Relaxed structures: Im-3m W(110) on Fm-3m MgS(100)

13 cells of W(110) on 7 of MgS(100), with [1-15] along [01-3]; the film is strained by +2.7% and −0.3% in the plane and −0.8% along its normal. The learned potential PET-MAD placed the film on the substrate, for up to three pairs of terminations. DFT then relaxed up to 6 Å on each side of the interface, with the rest of the substrate held and the rest of the film rigid, and the same atoms of each slab alone.

The interface (Mg49S49W78), relaxed in r2SCAN+rVV10:
176
Lattice="3.6629 7.3259 0 -10.9889 3.6629 0 0 0 43.2" pbc="T T F"
S -1.833 1.828 7.123
S -9.159 5.491 7.123
S -5.496 5.491 7.123
S -1.833 5.491 7.123
S 1.83 5.491 7.123
S -5.496 9.153 7.123
S -1.833 9.153 7.123
Mg -7.329 3.662 7.307
Mg -3.666 3.662 7.307
Mg -0.003 3.662 7.307
Mg -7.329 7.325 7.307
Mg -3.666 7.325 7.307
Mg -0.003 7.325 7.307
Mg 3.66 7.325 7.307
Mg -1.832 1.83 9.735
Mg -9.158 5.494 9.735
Mg -5.495 5.494 9.735
Mg -1.832 5.494 9.735
Mg 1.831 5.493 9.735
Mg -5.495 9.156 9.735
Mg -1.832 9.156 9.735
S -7.327 3.66 9.815
S -3.664 3.66 9.815
S -0.001 3.66 9.815
S -7.327 7.323 9.815
S -3.664 7.323 9.815
S -0.001 7.323 9.815
S 3.662 7.323 9.815
Mg 0 0 12.379
S -5.494 1.832 12.379
S -1.832 1.831 12.379
Mg -7.326 3.663 12.379
Mg -3.663 3.663 12.379
Mg 0 3.663 12.379
S -9.157 5.494 12.379
S -5.494 5.494 12.379
S -1.832 5.494 12.379
S 1.832 5.494 12.379
Mg -7.326 7.326 12.379
Mg -3.663 7.326 12.379
Mg 0 7.326 12.379
S -5.494 9.157 12.379
S 0 0 14.969
Mg -5.494 1.832 14.969
Mg -1.832 1.831 14.969
S -7.326 3.663 14.969
S -3.663 3.663 14.969
S 0 3.663 14.969
Mg -9.157 5.494 14.969
Mg -5.494 5.494 14.969
Mg -1.832 5.494 14.969
Mg 1.832 5.494 14.969
S -7.326 7.326 14.969
S -3.663 7.326 14.969
S 0 7.326 14.969
Mg -5.494 9.157 14.969
Mg 0 0 17.559
S -5.494 1.832 17.559
S -1.832 1.831 17.559
Mg -7.326 3.663 17.559
Mg -3.663 3.663 17.559
Mg 0 3.663 17.559
S -9.157 5.494 17.559
S -5.494 5.494 17.559
S -1.832 5.494 17.559
S 1.832 5.494 17.559
Mg -7.326 7.326 17.559
Mg -3.663 7.326 17.559
Mg 0 7.326 17.559
S -5.494 9.157 17.559
S -10.981 3.664 20.134
S -7.363 7.287 20.14
S -3.647 7.31 20.135
Mg -5.5 9.121 20.105
Mg -1.82 1.807 20.17
Mg -5.511 1.851 20.188
S -3.653 3.636 20.158
S -7.34 3.689 20.163
S -0.006 3.667 20.167
Mg -9.177 5.502 20.155
Mg -5.49 5.478 20.186
Mg -1.838 5.501 20.158
Mg 1.831 5.499 20.186
S -0.006 7.339 20.163
S -5.512 9.104 22.585
Mg -7.356 3.61 22.728
Mg -3.613 3.689 22.707
Mg -0.019 3.715 22.715
Mg -7.288 7.343 22.693
Mg 0.025 7.313 22.715
Mg -3.687 7.384 22.714
Mg -7.276 10.964 22.692
S -1.744 1.76 22.831
S -5.455 5.453 22.848
S -1.859 5.539 22.783
S -5.52 1.899 22.885
S 1.844 5.511 22.856
S -9.212 5.553 22.968
W -0.004 1.96 25.102
W -1.956 3.993 25.238
W 0.602 5.104 25.239
W -3.973 5.904 25.214
W -5.898 7.954 25.231
W -3.342 9.036 25.215
W -2.533 0.881 25.252
W -4.503 2.783 25.27
W -8.993 3.679 25.263
W -6.465 4.818 25.25
W -8.436 6.739 25.266
W -1.398 7.001 25.257
W -7.898 9.823 25.266
W -0.284 0.44 27.37
W -2.237 2.399 27.37
W -6.758 3.238 27.395
W 0.285 3.513 27.369
W -4.224 4.373 27.392
W -8.741 5.209 27.369
W -1.686 5.49 27.367
W -6.19 6.35 27.384
W 0.849 6.621 27.404
W -3.661 7.468 27.384
W -8.171 8.318 27.406
W -1.125 8.586 27.389
W -5.627 9.44 27.37
W -2.535 0.849 29.604
W 0.003 1.972 29.593
W -4.503 2.819 29.601
W -9.016 3.666 29.605
W -1.971 3.944 29.604
W -6.483 4.793 29.599
W 0.559 5.071 29.598
W -3.941 5.917 29.6
W -8.45 6.764 29.605
W -1.408 7.046 29.607
W -5.915 7.892 29.602
W -3.381 9.017 29.6
W -7.883 9.865 29.6
W -0.281 0.423 31.816
W -2.253 2.395 31.816
W -6.761 3.241 31.816
W 0.283 3.522 31.816
W -4.225 4.368 31.816
W -8.734 5.213 31.816
W -1.69 5.495 31.816
W -6.198 6.34 31.816
W 0.846 6.622 31.816
W -3.662 7.467 31.816
W -8.17 8.312 31.816
W -1.126 8.594 31.816
W -5.634 9.44 31.816
W -2.536 0.845 34.028
W 0 1.972 34.028
W -4.508 2.817 34.028
W -9.016 3.663 34.028
W -1.972 3.944 34.028
W -6.48 4.79 34.028
W 0.564 5.071 34.028
W -3.945 5.917 34.028
W 3.1 6.198 34.028
W -8.453 6.762 34.028
W -1.409 7.044 34.028
W -5.917 7.889 34.028
W -3.381 9.016 34.028
W -0.284 0.423 36.156
W -2.256 2.396 36.156
W -6.765 3.241 36.156
W 0.279 3.522 36.156
W -4.229 4.368 36.156
W -8.737 5.213 36.156
W -1.693 5.495 36.156
W -6.201 6.34 36.156
W 0.843 6.622 36.156
W -3.665 7.467 36.156
W -8.174 8.312 36.156
W -1.129 8.594 36.156
W -5.638 9.44 36.156

The strained slab of Im-3m W(110) alone (W78), relaxed in r2SCAN+rVV10:
78
Lattice="3.6629 7.3259 0 -10.9889 3.6629 0 0 0 24" pbc="T T F"
W -0.015 1.942 6.555
W -4.523 2.787 6.555
W -9.032 3.632 6.555
W -1.988 3.914 6.555
W -6.496 4.76 6.555
W 0.548 5.041 6.555
W -3.96 5.886 6.555
W 3.084 6.168 6.555
W -8.468 6.731 6.555
W -1.424 7.013 6.555
W -5.932 7.859 6.555
W 1.112 8.141 6.555
W -3.397 8.986 6.555
W -0.297 0.392 8.678
W -2.27 2.365 8.678
W -6.778 3.21 8.678
W 0.266 3.491 8.678
W -4.242 4.337 8.678
W -8.75 5.182 8.678
W -1.706 5.464 8.678
W -6.215 6.309 8.678
W 0.83 6.591 8.678
W -3.679 7.436 8.678
W -8.187 8.282 8.678
W -1.143 8.563 8.678
W -5.651 9.409 8.678
W -0.015 1.942 10.901
W -4.524 2.787 10.901
W -9.032 3.633 10.901
W -1.988 3.914 10.901
W -6.496 4.76 10.901
W 0.548 5.041 10.901
W -3.96 5.887 10.901
W 3.084 6.168 10.901
W -8.468 6.732 10.901
W -1.424 7.014 10.901
W -5.932 7.859 10.901
W 1.112 8.141 10.901
W -3.397 8.986 10.901
W -0.297 0.392 13.111
W -2.269 2.365 13.111
W -6.777 3.21 13.111
W 0.267 3.492 13.111
W -4.241 4.337 13.111
W -8.75 5.182 13.111
W -1.706 5.464 13.111
W -6.214 6.309 13.111
W 0.83 6.591 13.111
W -3.678 7.436 13.111
W -8.186 8.282 13.111
W -1.142 8.563 13.111
W -5.65 9.409 13.111
W -0.016 1.941 15.323
W -4.524 2.787 15.323
W -9.032 3.632 15.323
W -1.988 3.914 15.323
W -6.496 4.759 15.323
W 0.548 5.041 15.323
W -3.961 5.886 15.323
W 3.084 6.168 15.323
W -8.469 6.731 15.323
W -1.425 7.013 15.323
W -5.933 7.858 15.323
W 1.111 8.14 15.323
W -3.397 8.985 15.323
W -0.3 0.392 17.452
W -2.272 2.365 17.452
W -6.781 3.21 17.452
W 0.263 3.492 17.452
W -4.245 4.337 17.452
W -8.753 5.182 17.452
W -1.709 5.464 17.452
W -6.217 6.309 17.452
W 0.827 6.591 17.452
W -3.681 7.436 17.452
W -8.19 8.282 17.452
W -1.145 8.564 17.452
W -5.654 9.409 17.452
